Relaxed surfaces of TaLi3Te4 (P-43m)

Miller indices refer to the conventional cell with roughly a = 6.6 Å. A slab's termination, or an adsorbate's site, needn't be the most stable one. Unless it was free, the lattice is the bulk crystal's, which may come from another functional.

A (100) slab (12 Li, 4 Ta and 16 Te atoms), relaxed in r2SCAN+rVV10:
32
Lattice="6.5193 0 0 0 13.0387 0 0 0 27.9387" pbc="T T F"
Li 0 0 7.813
Te 5.055 4.978 8.971
Te 1.464 8.061 8.971
Te 1.533 1.499 9.403
Te 4.987 11.54 9.403
Li 3.26 6.519 10.422
Ta 0 6.519 10.464
Li 6.339 3.327 10.731
Li 0.18 9.712 10.731
Ta 0 0 10.938
Li 3.26 0 10.979
Te 1.545 5.031 12.005
Te 4.975 8.008 12.005
Te 5.032 1.533 12.437
Te 1.487 11.506 12.437
Li 0 6.519 13.703
Li 0 0 14.235
Te 5.032 4.987 15.501
Te 1.487 8.052 15.501
Te 1.545 1.489 15.934
Te 4.975 11.55 15.934
Ta 0 6.519 17
Li 3.26 6.519 16.959
Li 6.339 3.192 17.207
Li 0.18 9.846 17.207
Ta 0 0 17.475
Li 3.26 0 17.517
Te 1.533 5.02 18.535
Te 4.987 8.018 18.535
Te 5.055 1.541 18.968
Te 1.464 11.497 18.968
Li 0 6.519 20.126

A (100) slab (6 Li, 2 Ta and 8 Te atoms), relaxed in r2SCAN+rVV10 with the first 8 atoms held:
16
Lattice="6.5193 0 0 0 6.5193 0 0 0 26.1934" pbc="T T F"
Te 1.514 1.514 10.479
Te 5.005 5.005 10.479
Li 0 0 12.224
Te 5.005 1.514 13.969
Te 1.514 5.005 13.969
Ta 0 0 15.484
Li 3.26 0 15.484
Li 0 3.26 15.484
Te 5.036 1.483 7.429
Te 1.483 5.036 7.429
Ta 0 0 8.943
Li 3.26 0 8.941
Li 0 3.26 8.941
Te 1.534 1.534 17.034
Te 4.986 4.986 17.034
Li 0 0 18.526

A (110) slab (9 Li, 3 Ta and 12 Te atoms), relaxed in r2SCAN+rVV10:
24
Lattice="6.5193 0 0 0 9.2197 0 0 0 28.7296" pbc="T T F"
Te 1.568 3.871 7.883
Li 0.724 1.564 9.28
Te 5.236 6.795 9.338
Ta 0.012 4.588 9.823
Li 3.27 4.863 9.849
Te 4.857 2.597 10.214
Li 6.261 7.063 11.901
Te 1.494 4.925 11.995
Te 1.294 0.189 12.218
Li 0.005 2.683 12.391
Ta 6.288 0.108 14.365
Te 4.695 2.17 14.365
Te 4.865 7.141 14.365
Li 3.037 9.191 14.365
Li 0.005 2.683 16.338
Te 1.294 0.189 16.512
Te 1.494 4.925 16.734
Li 6.261 7.063 16.829
Te 4.857 2.597 18.516
Ta 0.012 4.588 18.907
Li 3.27 4.863 18.881
Li 0.724 1.564 19.45
Te 5.236 6.795 19.391
Te 1.568 3.871 20.846

A (310) slab (15 Li, 5 Ta and 20 Te atoms), relaxed in r2SCAN+rVV10 with the first 21 atoms held:
40
Lattice="6.5193 0 0 0 20.6159 0 0 0 28.1544" pbc="T T F"
Te 1.514 5.081 11.573
Te 5.005 12.224 12.385
Te 5.005 2.208 12.531
Li 0 7.216 12.458
Li 0 17.524 12.458
Te 1.514 9.35 13.343
Ta 0 4.123 13.489
Li 3.26 4.123 13.489
Te 1.514 19.512 13.635
Te 5.005 6.039 14.447
Li 0 1.031 14.52
Li 0 11.339 14.52
Te 5.005 16.639 14.593
Te 1.514 3.165 15.404
Ta 0 18.554 15.55
Li 3.26 18.554 15.55
Te 1.514 13.327 15.696
Te 5.005 20.47 16.508
Li 0 5.154 16.581
Li 0 15.462 16.581
Te 5.005 10.454 16.654
Te 1.555 17.632 7.555
Te 5.098 14.759 8.418
Li 0.334 19.668 8.777
Ta 0.05 16.608 9.42
Te 1.464 11.238 9.498
Li 3.311 16.608 9.451
Li 0.031 13.413 10.422
Te 5.049 18.562 10.434
Te 5.022 8.382 10.474
Te 1.554 15.596 11.342
Li 3.251 10.309 11.404
Ta 6.509 10.292 11.399
Te 1.536 17.62 17.506
Ta 6.517 12.317 17.592
Li 3.26 12.38 17.609
Li 0.249 19.772 18.361
Te 5.04 14.298 18.625
Te 1.512 11.34 19.505
Li 0.421 13.585 20.339

A (111) slab (9 Li, 3 Ta and 12 Te atoms), relaxed in r2SCAN+rVV10 with the first 12 atoms held:
24
Lattice="9.2197 0 0 4.6099 7.9845 0 0 0 26.9329" pbc="T T F"
Li 4.61 0 11.214
Li 2.305 3.992 11.214
Li 6.915 3.992 11.214
Te 9.22 5.323 11.955
Te 2.468 1.425 12.222
Te 6.752 1.425 12.222
Te 4.61 5.135 12.222
Ta 4.61 2.662 13.096
Li 2.305 1.331 14.978
Li 6.915 1.331 14.978
Li 4.61 5.323 14.978
Te 4.61 2.662 15.719
Li 11.663 6.734 8.015
Te 7.072 4.083 8.502
Te 11.365 4.094 8.47
Te 9.228 7.795 8.47
Ta 9.187 5.304 9.298
Te 9.271 2.535 15.736
Te 6.831 6.762 15.736
Ta 0.436 0.252 17.02
Te 12.002 6.929 16.96
Li 3.767 0.162 17.513
Li 2.024 3.182 17.513
Te 1.665 0.961 19.222
